Relaxed structures: P-3m1 PtSe2(0001) on I4/mmm Gd2BiO2(001)

6 cells of PtSe2(0001) on 5 of Gd2BiO2(001), with [11-20] along [010]; the film is strained by +4.1% and +0.1% in the plane and −2.9% along its normal. The learned potential PET-MAD placed the film on the substrate, for up to three pairs of terminations. DFT then relaxed up to 6 Å on each side of the interface, with the rest of the substrate held and the rest of the film rigid, and the same atoms of each slab alone.

The strained slab of P-3m1 PtSe2(0001) alone (18 Pt and 36 Se atoms), relaxed in r2SCAN+rVV10:
54
Lattice="3.8821 0 0 0 19.4104 0 0 0 25.92" pbc="T T F"
Se 2.435 0.017 6.537
Se 0.493 3.253 6.536
Se 2.434 6.488 6.536
Se 0.493 9.723 6.536
Se 2.434 12.958 6.536
Se 0.495 16.193 6.538
Pt 2.434 2.196 7.8
Pt 0.494 5.431 7.8
Pt 2.434 8.666 7.8
Pt 0.494 11.901 7.801
Pt 2.435 15.136 7.801
Pt 0.494 18.371 7.801
Se 0.491 1.139 9.046
Se 2.433 4.375 9.047
Se 0.492 7.61 9.046
Se 2.433 10.845 9.047
Se 0.493 14.08 9.047
Se 2.434 17.314 9.048
Se 2.432 0.127 11.697
Se 0.491 3.362 11.697
Se 2.432 6.597 11.697
Se 0.491 9.832 11.697
Se 2.432 13.067 11.697
Se 0.491 16.302 11.697
Pt 2.431 2.302 12.959
Pt 0.49 5.537 12.959
Pt 2.431 8.772 12.959
Pt 0.49 12.007 12.959
Pt 2.431 15.242 12.959
Pt 0.49 18.477 12.959
Se 0.492 1.241 14.219
Se 2.433 4.476 14.219
Se 0.492 7.711 14.219
Se 2.433 10.946 14.219
Se 0.492 14.181 14.219
Se 2.433 17.416 14.219
Se 2.429 0.215 16.874
Se 0.488 3.45 16.874
Se 2.429 6.685 16.874
Se 0.488 9.92 16.874
Se 2.429 13.155 16.874
Se 0.488 16.39 16.874
Pt 2.43 2.394 18.121
Pt 0.489 5.629 18.121
Pt 2.43 8.864 18.121
Pt 0.489 12.099 18.121
Pt 2.43 15.334 18.121
Pt 0.489 18.569 18.121
Se 0.489 1.336 19.384
Se 2.43 4.571 19.384
Se 0.489 7.806 19.384
Se 2.43 11.041 19.384
Se 0.489 14.276 19.384
Se 2.43 17.511 19.384
